Relaxed structures: R-3c Zr3O(0001) on Fd-3m ScNi2(111)

3 cells of Zr3O(0001) on 4 of ScNi2(111), with [01-10] along [10-1]; the film is strained by −1.1% and −1.1% in the plane and +0.9% along its normal. The learned potential PET-MAD placed the film on the substrate, for up to three pairs of terminations. DFT then relaxed up to 6 Å on each side of the interface, with the rest of the substrate held and the rest of the film rigid, and the same atoms of each slab alone.

The interface (48 Ni, 15 O, 24 Sc and 45 Zr atoms), relaxed in r2SCAN+rVV10:
132
Lattice="9.67 0 0 -4.835 8.3745 0 0 0 38.4" pbc="T T F"
Sc 2.419 4.183 7.319
Sc 7.254 4.183 7.319
Sc 0.002 8.37 7.319
Sc 4.837 8.37 7.319
Ni 0.003 2.789 7.81
Ni 4.838 2.789 7.81
Ni -2.415 6.976 7.81
Ni 2.42 6.976 7.81
Sc 2.422 1.393 8.385
Sc 7.257 1.393 8.385
Sc 0.004 5.581 8.385
Sc 4.839 5.581 8.385
Ni 0.001 1.389 9.756
Ni 4.835 1.389 9.756
Ni -1.213 3.49 9.756
Ni 1.21 3.489 9.756
Ni 3.622 3.49 9.756
Ni 6.045 3.489 9.756
Ni -2.417 5.576 9.756
Ni 2.418 5.576 9.756
Ni -3.631 7.678 9.756
Ni -1.207 7.676 9.756
Ni 1.204 7.678 9.756
Ni 3.628 7.676 9.756
Sc 2.417 1.396 11.299
Sc 7.252 1.396 11.299
Sc 0 5.583 11.299
Sc 4.835 5.583 11.299
Ni -0.001 0.001 11.736
Ni 4.834 0.001 11.736
Ni -2.418 4.188 11.736
Ni 2.417 4.188 11.736
Sc 0 2.792 12.237
Sc 4.835 2.792 12.237
Sc -2.418 6.979 12.237
Sc 2.418 6.979 12.237
Ni 1.193 0.699 13.708
Ni 3.62 0.7 13.713
Ni 6.048 0.699 13.703
Ni 8.473 0.697 13.698
Ni 2.413 2.803 13.708
Ni 7.257 2.804 13.695
Ni -1.219 4.876 13.709
Ni 1.214 4.872 13.708
Ni 3.618 4.88 13.72
Ni 6.049 4.88 13.725
Ni 0 6.974 13.713
Ni 4.835 6.988 13.722
Sc 0.001 2.798 15.244
Sc 4.832 2.888 15.164
Sc -2.506 6.923 15.173
Sc 2.503 6.921 15.159
Ni 2.354 1.427 15.641
Ni 7.313 1.435 15.61
Ni -0.006 5.516 15.641
Ni 4.83 5.58 15.714
Sc -0.005 8.367 16.095
Sc 9.664 0.006 16.549
Sc 2.412 4.182 16.579
Sc 7.255 4.175 16.562
Ni 2.285 8.362 17.436
Ni 3.702 1.987 17.483
Ni 5.969 1.982 17.451
Ni -1.159 6.386 17.5
Ni 1.159 6.396 17.482
Ni -2.303 8.365 17.494
Ni 1.251 2.054 17.735
Ni 8.405 2.053 17.687
Ni 4.834 4.121 17.69
Ni -0.015 4.247 17.741
Ni -3.594 6.305 17.71
Ni 3.564 6.316 17.695
Zr -0.135 8.292 19.454
Zr 6.356 2.727 19.734
Zr 3.081 2.777 19.727
Zr -1.746 5.496 19.707
Zr 1.517 5.487 19.739
Zr -3.352 8.326 19.707
Zr 3.116 8.327 19.724
Zr 4.706 5.514 19.818
Zr -0.106 2.74 19.857
O -1.724 7.383 20.96
O 7.917 1.781 21.08
O 3.121 4.601 21.087
Zr -0.173 0.831 22.334
Zr 3.157 0.842 22.266
Zr 6.307 0.89 22.325
Zr -1.716 3.639 22.343
Zr -0.163 6.437 22.274
Zr -3.319 6.515 22.341
Zr 4.686 3.634 22.36
Zr 1.505 3.714 22.353
Zr 3.14 6.43 22.372
O 4.707 1.79 23.631
O -0.124 4.603 23.632
O 4.728 7.387 23.646
Zr -0.078 2.751 24.948
Zr 4.757 5.542 24.948
Zr -0.078 8.334 24.948
Zr 3.107 2.687 24.954
Zr 6.293 2.75 24.956
Zr -1.728 5.479 24.954
Zr 1.458 5.542 24.956
Zr -3.377 8.333 24.956
Zr 3.107 8.27 24.954
O 1.498 1.802 26.261
O 6.333 4.593 26.261
O 1.498 7.385 26.261
Zr 3.067 0.84 27.55
Zr -1.768 3.632 27.55
Zr 3.067 6.423 27.55
Zr 6.373 0.848 27.554
Zr -0.117 0.917 27.551
Zr 1.538 3.64 27.554
Zr 4.718 3.708 27.551
Zr -3.297 6.431 27.554
Zr -0.117 6.5 27.551
O 7.942 1.803 28.812
O 3.107 4.595 28.812
O -1.728 7.386 28.812
Zr 3.171 2.72 30.094
Zr 6.295 2.678 30.107
Zr -0.134 2.787 30.099
Zr -1.664 5.511 30.094
Zr 1.46 5.47 30.107
Zr 4.701 5.579 30.099
Zr -3.375 8.261 30.107
Zr 3.171 8.303 30.094
Zr -0.134 8.37 30.099
O 4.721 1.798 31.119
O -0.114 4.59 31.119
O 4.721 7.381 31.119

The strained slab of R-3c Zr3O(0001) alone (15 O and 45 Zr atoms), relaxed in r2SCAN+rVV10:
60
Lattice="9.67 0 0 -4.835 8.3745 0 0 0 25.6" pbc="T T F"
Zr -0.157 2.702 7.121
Zr 3.066 2.745 7.131
Zr 6.326 2.719 7.147
Zr -1.77 5.536 7.131
Zr 1.49 5.51 7.147
Zr 4.678 5.494 7.121
Zr -3.345 8.302 7.147
Zr -0.157 8.286 7.121
Zr 3.065 8.328 7.131
O 7.919 1.787 8.418
O 3.084 4.579 8.418
O -1.751 7.37 8.418
Zr -0.171 0.831 9.657
Zr 3.143 0.843 9.661
Zr 6.299 0.892 9.664
Zr -1.692 3.634 9.661
Zr 4.664 3.622 9.657
Zr 1.464 3.684 9.664
Zr -0.171 6.414 9.657
Zr 3.143 6.426 9.661
Zr -3.371 6.475 9.664
O 4.706 1.793 10.978
O -0.129 4.584 10.978
O 4.706 7.376 10.978
Zr -0.092 2.736 12.295
Zr 3.094 2.672 12.301
Zr 6.28 2.735 12.304
Zr -1.741 5.464 12.301
Zr 1.445 5.526 12.304
Zr 4.744 5.527 12.295
Zr -3.39 8.318 12.304
Zr -0.092 8.319 12.295
Zr 3.094 8.255 12.301
O 1.485 1.787 13.608
O 6.32 4.578 13.608
O 1.485 7.37 13.608
Zr 3.054 0.825 14.897
Zr 6.36 0.833 14.901
Zr -0.13 0.901 14.898
Zr -1.781 3.617 14.897
Zr 1.525 3.625 14.901
Zr 4.705 3.693 14.898
Zr -3.31 6.416 14.901
Zr 3.054 6.408 14.897
Zr -0.13 6.484 14.898
O 7.929 1.788 16.159
O 3.094 4.58 16.159
O -1.741 7.371 16.159
Zr 3.158 2.705 17.441
Zr -0.147 2.772 17.447
Zr -1.677 5.496 17.441
Zr 4.688 5.563 17.447
Zr 3.158 8.288 17.441
Zr -0.147 8.355 17.447
Zr 6.282 2.663 17.454
Zr 1.446 5.455 17.454
Zr -3.389 8.246 17.454
O 4.708 1.783 18.466
O -0.127 4.575 18.466
O 4.708 7.366 18.466

The interface (48 Ni, 15 O, 24 Sc and 45 Zr atoms), relaxed in r2SCAN+rVV10:
132
Lattice="9.67 0 0 -4.835 8.3745 0 0 0 38.4" pbc="T T F"
Ni 2.416 0.017 7.384
Ni 7.251 0.017 7.384
Ni 1.224 2.081 7.385
Ni 3.608 2.082 7.385
Ni 6.059 2.081 7.385
Ni 8.443 2.082 7.385
Ni -0.002 4.204 7.384
Ni 4.833 4.204 7.384
Ni -1.194 6.269 7.385
Ni 1.191 6.269 7.385
Ni 3.641 6.269 7.385
Ni 6.026 6.269 7.385
Sc 2.416 4.185 8.508
Sc 7.251 4.185 8.508
Sc -0.001 8.372 8.508
Sc 4.834 8.372 8.508
Ni -0.001 2.79 9.26
Ni 4.834 2.79 9.26
Ni -2.418 6.978 9.26
Ni 2.417 6.978 9.26
Sc 2.417 1.394 9.683
Sc 7.252 1.394 9.683
Sc 0 5.581 9.683
Sc 4.835 5.581 9.683
Ni 0.002 1.39 11.188
Ni 4.837 1.39 11.188
Ni -1.212 3.491 11.189
Ni 1.214 3.492 11.186
Ni 3.624 3.491 11.189
Ni 6.049 3.492 11.186
Ni -2.416 5.577 11.188
Ni 2.419 5.577 11.188
Ni -3.629 7.679 11.189
Ni -1.203 7.679 11.186
Ni 1.206 7.679 11.189
Ni 3.632 7.679 11.186
Sc 2.434 1.393 12.634
Sc 7.236 1.394 12.637
Sc 0.001 5.584 12.637
Sc 4.835 5.571 12.634
Ni 9.667 0.001 13.106
Ni 2.418 4.186 13.162
Ni 7.248 4.186 13.161
Ni -0.003 8.367 13.169
Sc -0.007 2.788 13.562
Sc 4.829 2.788 13.63
Sc -2.423 6.976 13.617
Sc 2.411 6.976 13.615
Ni 1.217 0.696 15.034
Ni 8.438 0.691 15.037
Ni 4.831 6.964 15.033
Ni 3.595 0.687 15.143
Ni 6.061 0.689 15.144
Ni 2.42 2.755 15.118
Ni 7.24 2.753 15.122
Ni -1.195 4.89 15.135
Ni 1.182 4.89 15.134
Ni 3.644 4.892 15.13
Ni 6.014 4.89 15.128
Ni -0.007 6.933 15.142
Sc -0.003 2.837 16.441
Sc 4.838 2.756 16.552
Sc -2.404 6.917 16.557
Sc 2.394 6.917 16.553
Sc -0.004 0.054 17.215
Ni 2.325 1.329 17.247
Ni 4.833 5.718 17.201
Ni 7.336 1.33 17.258
Sc 2.443 4.105 17.304
Sc 7.221 4.107 17.306
Sc -0.011 8.361 17.303
Ni -0.013 5.518 17.537
Zr 3.225 2.078 19.616
Zr 6.42 2.084 19.622
Zr -0.03 2.25 19.581
Zr 4.807 4.961 19.612
Zr -3.21 7.738 19.658
Zr 3.183 7.753 19.655
Zr -1.597 5.03 19.828
Zr 1.553 5.022 19.81
Zr -0.006 7.662 19.948
O 4.813 6.834 20.944
O 4.817 1.231 21.034
O -0.017 3.968 21.019
Zr 0.021 0.27 22.275
Zr 3.198 0.334 22.308
Zr 6.397 0.277 22.317
Zr 1.565 3.031 22.287
Zr -1.633 3.1 22.303
Zr 4.849 3.065 22.261
Zr -3.295 5.865 22.269
Zr 3.21 5.936 22.259
Zr 0.03 5.795 22.351
O 1.593 1.209 23.59
O 6.428 4.018 23.58
O 1.602 6.801 23.597
Zr -0.014 2.1 24.905
Zr 3.172 2.162 24.907
Zr 6.471 2.163 24.898
Zr 4.821 4.891 24.905
Zr -1.663 4.954 24.907
Zr 1.636 4.955 24.898
Zr -3.199 7.746 24.898
Zr -0.014 7.683 24.905
Zr 3.172 7.745 24.907
O 8.047 1.214 26.212
O 3.212 4.006 26.212
O -1.623 6.797 26.212
Zr -0.054 0.253 27.501
Zr 3.253 0.261 27.505
Zr 6.432 0.329 27.502
Zr 4.781 3.044 27.501
Zr -1.583 3.052 27.505
Zr 1.597 3.12 27.502
Zr -0.054 5.835 27.501
Zr 3.253 5.844 27.505
Zr -3.238 5.912 27.502
O 4.821 1.216 28.763
O -0.014 4.007 28.763
O 4.821 6.798 28.763
Zr 0.05 2.132 30.044
Zr 4.885 4.923 30.044
Zr 0.05 7.715 30.044
Zr 3.174 2.091 30.057
Zr 6.415 2.199 30.05
Zr -1.661 4.882 30.057
Zr 1.58 4.991 30.05
Zr 3.174 7.674 30.057
Zr -3.255 7.782 30.05
O 1.6 1.211 31.07
O 6.435 4.002 31.07
O 1.6 6.794 31.07

The interface (48 Ni, 15 O, 24 Sc and 45 Zr atoms), relaxed in r2SCAN+rVV10:
132
Lattice="9.67 0 0 -4.835 8.3745 0 0 0 36" pbc="T T F"
Sc 2.419 4.183 6.525
Sc 7.254 4.183 6.525
Sc 0.002 8.37 6.525
Sc 4.837 8.37 6.525
Ni 0.003 2.789 7.015
Ni 4.838 2.789 7.015
Ni -2.415 6.976 7.015
Ni 2.42 6.976 7.015
Sc 2.422 1.393 7.59
Sc 7.257 1.393 7.59
Sc 0.004 5.581 7.59
Sc 4.839 5.581 7.59
Ni 0.001 1.389 8.961
Ni 4.835 1.389 8.961
Ni -1.213 3.49 8.961
Ni 1.21 3.489 8.961
Ni 3.622 3.49 8.961
Ni 6.045 3.489 8.961
Ni -2.417 5.576 8.961
Ni 2.418 5.576 8.961
Ni -3.631 7.678 8.961
Ni -1.207 7.676 8.961
Ni 1.204 7.678 8.961
Ni 3.628 7.676 8.961
Sc 2.417 1.396 10.504
Sc 7.252 1.396 10.504
Sc 0 5.583 10.504
Sc 4.835 5.583 10.504
Ni -0.001 0.001 10.941
Ni 4.834 0.001 10.941
Ni -2.418 4.188 10.941
Ni 2.417 4.188 10.941
Sc 0 2.792 11.442
Sc 4.835 2.792 11.442
Sc -2.418 6.979 11.442
Sc 2.418 6.979 11.442
Ni 1.2 0.69 12.942
Ni 3.622 0.7 12.907
Ni 6.022 0.689 12.896
Ni 8.459 0.676 12.907
Ni 2.423 2.806 12.944
Ni 7.259 2.776 12.901
Ni -1.191 4.883 12.899
Ni 1.23 4.897 12.908
Ni 3.626 4.879 12.899
Ni 6.053 4.879 12.897
Ni -0.005 6.999 12.895
Ni 4.843 6.985 12.9
Sc 0.075 2.746 14.34
Sc 4.775 2.664 14.422
Sc -2.341 7.096 14.421
Sc 2.36 7.021 14.462
Ni 7.212 1.324 14.838
Ni 4.825 5.59 14.796
Ni 0.041 5.652 14.834
Ni 2.44 1.385 14.943
Sc 7.233 4.197 15.284
Sc 2.437 4.188 15.695
Sc -4.826 8.363 15.724
Sc -0.002 8.373 16.106
Ni -1.205 2.146 16.571
Ni -0.03 4.16 16.583
Ni 4.974 4.187 16.718
Ni -3.542 6.154 16.707
Ni 3.625 6.287 16.694
Ni 6.15 2.241 16.784
Ni -1.28 6.11 16.773
Ni 1.214 2.101 16.909
Ni 3.644 2.266 16.937
Ni -2.558 8.269 16.929
Ni 7.26 0.103 17.016
Ni 1.134 6.219 16.986
O 3.949 0.494 18.058
O -0.92 3.314 18.16
O 3.893 6.093 18.526
Zr 7.052 4.205 18.86
Zr 5.51 1.443 19.092
Zr 8.805 1.437 19.094
Zr 3.902 4.185 19.098
Zr 0.67 4.267 19.116
Zr -0.911 7.034 19.093
Zr 5.532 7.093 19.073
Zr 2.305 1.409 19.169
Zr 2.266 7.024 19.195
O 5.526 3.304 20.375
O 0.696 0.525 20.455
O 0.65 6.088 20.464
Zr 0.719 2.363 21.736
Zr 3.92 2.421 21.731
Zr 7.094 2.361 21.674
Zr 2.234 5.139 21.744
Zr 5.563 5.14 21.69
Zr -0.956 5.201 21.722
Zr 0.676 7.942 21.736
Zr 3.915 8.02 21.742
Zr -2.577 7.947 21.75
O 7.119 0.529 23.029
O 2.3 3.307 23.041
O -2.551 6.095 23.032
Zr 5.518 1.407 24.346
Zr 2.333 1.47 24.339
Zr 8.704 1.47 24.348
Zr 0.683 4.198 24.346
Zr 3.869 4.261 24.348
Zr 7.168 4.262 24.339
Zr 5.518 6.99 24.346
Zr -0.966 7.053 24.348
Zr 2.333 7.053 24.339
O 3.903 0.52 25.653
O -0.932 3.311 25.653
O 3.903 6.103 25.653
Zr 0.642 2.348 26.94
Zr 3.948 2.361 26.945
Zr 7.123 2.428 26.945
Zr 5.477 5.14 26.94
Zr -0.887 5.153 26.945
Zr 2.288 5.219 26.945
Zr 0.642 7.931 26.94
Zr 3.948 7.944 26.945
Zr -2.547 8.011 26.945
O 0.681 0.521 28.194
O 5.516 3.312 28.194
O 0.681 6.104 28.194
Zr 2.277 1.443 29.508
Zr 8.764 1.436 29.515
Zr 5.514 1.465 29.506
Zr 3.929 4.228 29.515
Zr 7.112 4.234 29.508
Zr 0.679 4.256 29.506
Zr -0.906 7.019 29.515
Zr 2.277 7.026 29.508
Zr 5.514 7.048 29.506

The strained slab of R-3c Zr3O(0001) alone (15 O and 45 Zr atoms), relaxed in r2SCAN+rVV10:
60
Lattice="9.67 0 0 -4.835 8.3745 0 0 0 25.6" pbc="T T F"
O 3.916 0.504 7.088
O -0.919 3.296 7.088
O 3.916 6.087 7.088
Zr 2.331 1.36 8.104
Zr 5.454 1.446 8.117
Zr 8.778 1.491 8.105
Zr 0.619 4.238 8.117
Zr 7.165 4.152 8.104
Zr 3.943 4.282 8.106
Zr 2.33 6.943 8.104
Zr 5.454 7.029 8.117
Zr -0.891 7.074 8.106
O 0.683 0.503 9.415
O 5.518 3.294 9.415
O 0.683 6.086 9.415
Zr 0.715 2.349 10.662
Zr 3.9 2.401 10.665
Zr 7.106 2.35 10.67
Zr 2.271 5.142 10.67
Zr 5.55 5.141 10.662
Zr -0.935 5.192 10.665
Zr -2.564 7.933 10.669
Zr 0.715 7.932 10.662
Zr 3.9 7.984 10.665
O 7.128 0.509 11.978
O 2.293 3.301 11.978
O -2.542 6.092 11.978
Zr 5.519 1.394 13.299
Zr 2.334 1.458 13.293
Zr 8.706 1.457 13.302
Zr 0.684 4.186 13.299
Zr 3.871 4.248 13.302
Zr 7.169 4.249 13.293
Zr -0.964 7.04 13.302
Zr 2.334 7.041 13.293
Zr 5.52 6.977 13.299
O 3.905 0.507 14.607
O -0.93 3.299 14.607
O 3.905 6.09 14.607
Zr 0.644 2.336 15.894
Zr 3.95 2.348 15.898
Zr 7.125 2.415 15.898
Zr -0.885 5.14 15.898
Zr 5.479 5.127 15.894
Zr 2.29 5.206 15.898
Zr 0.644 7.919 15.894
Zr 3.95 7.931 15.898
Zr -2.545 7.998 15.898
O 0.683 0.508 17.147
O 5.518 3.3 17.147
O 0.683 6.091 17.147
Zr 2.279 1.43 18.461
Zr 8.766 1.424 18.468
Zr 5.516 1.452 18.459
Zr 0.681 4.244 18.459
Zr 3.931 4.215 18.468
Zr 7.114 4.222 18.461
Zr -0.904 7.007 18.468
Zr 2.279 7.013 18.461
Zr 5.516 7.035 18.459
